Relaxed surfaces of BeV2Ru3 (P-3m1)

Miller indices refer to the conventional cell with roughly a = 4.1 Å, c = 5.1 Å. A slab's termination, or an adsorbate's site, needn't be the most stable one. Unless it was free, the lattice is the bulk crystal's, which may come from another functional.

A (11-20) slab (4 Be, 12 Ru and 8 V atoms), relaxed in RPBE:
24
Lattice="5.1343 0 0 0 7.2383 0 0 0 20.8286" pbc="T T F"
V 1.599 2.404 7.312
Ru 4.213 2.41 7.338
Ru 0.921 4.829 7.338
V 3.535 4.834 7.312
Be 0 0 7.373
Ru 2.567 0 7.365
V 3.517 1.195 9.311
Be 0 3.619 9.31
Ru 2.567 3.619 9.347
V 1.617 6.043 9.311
Ru 0.853 1.213 9.387
Ru 4.281 6.026 9.387
Ru 4.281 2.407 11.442
Ru 0.853 4.832 11.442
Be 0 0 11.519
Ru 2.567 0 11.482
V 1.617 2.424 11.518
V 3.517 4.814 11.518
Ru 0.921 1.209 13.491
V 3.535 1.215 13.517
Be 0 3.619 13.456
Ru 2.567 3.619 13.464
V 1.599 6.023 13.517
Ru 4.213 6.029 13.491

A (11-20) slab with CO added as an adsorbate (4 Be, 1 C, 1 O, 12 Ru and 8 V atoms), relaxed in RPBE with the first 12 atoms held:
26
Lattice="5.1343 0 0 0 7.2383 0 0 0 20.8286" pbc="T T F"
Be 0 0 6.123
Ru 2.567 0 6.115
V 1.599 2.404 6.062
Ru 4.213 2.41 6.088
Ru 0.921 4.829 6.088
V 3.535 4.834 6.062
Ru 0.853 1.213 8.137
V 3.517 1.195 8.061
Be 0 3.619 8.06
Ru 2.567 3.619 8.097
V 1.617 6.043 8.061
Ru 4.281 6.026 8.137
Ru 4.28 2.396 10.195
Ru 0.832 4.845 10.209
V 3.496 4.782 10.233
Be 0.012 0.009 10.253
V 1.613 2.413 10.272
Ru 2.58 7.203 10.26
Ru 0.953 1.236 12.231
Be 0.001 3.621 12.193
Ru 2.577 3.603 12.2
V 3.553 1.228 12.284
V 1.653 6.01 12.276
Ru 4.286 6.06 12.375
C 4.383 5.839 14.259
O 4.428 5.697 15.415

A (11-20) slab with CO added as an adsorbate (4 Be, 1 C, 1 O, 12 Ru and 8 V atoms), relaxed in RPBE with the first 12 atoms held:
26
Lattice="5.1343 0 0 0 7.2383 0 0 0 20.8286" pbc="T T F"
Be 0 0 6.123
Ru 2.567 0 6.115
V 1.599 2.404 6.062
Ru 4.213 2.41 6.088
Ru 0.921 4.829 6.088
V 3.535 4.834 6.062
Ru 0.853 1.213 8.137
V 3.517 1.195 8.061
Be 0 3.619 8.06
Ru 2.567 3.619 8.097
V 1.617 6.043 8.061
Ru 4.281 6.026 8.137
Ru 2.572 0.002 10.239
V 1.654 2.429 10.245
Ru 4.28 2.404 10.205
Ru 0.882 4.829 10.198
V 3.539 4.828 10.238
Be 5.123 7.231 10.24
Be 5.089 3.63 12.174
Ru 4.233 6.02 12.221
Ru 0.904 1.238 12.268
V 3.606 1.198 12.316
Ru 2.517 3.586 12.276
V 1.663 5.983 12.269
C 2.031 2.085 13.767
O 1.997 2.239 14.951
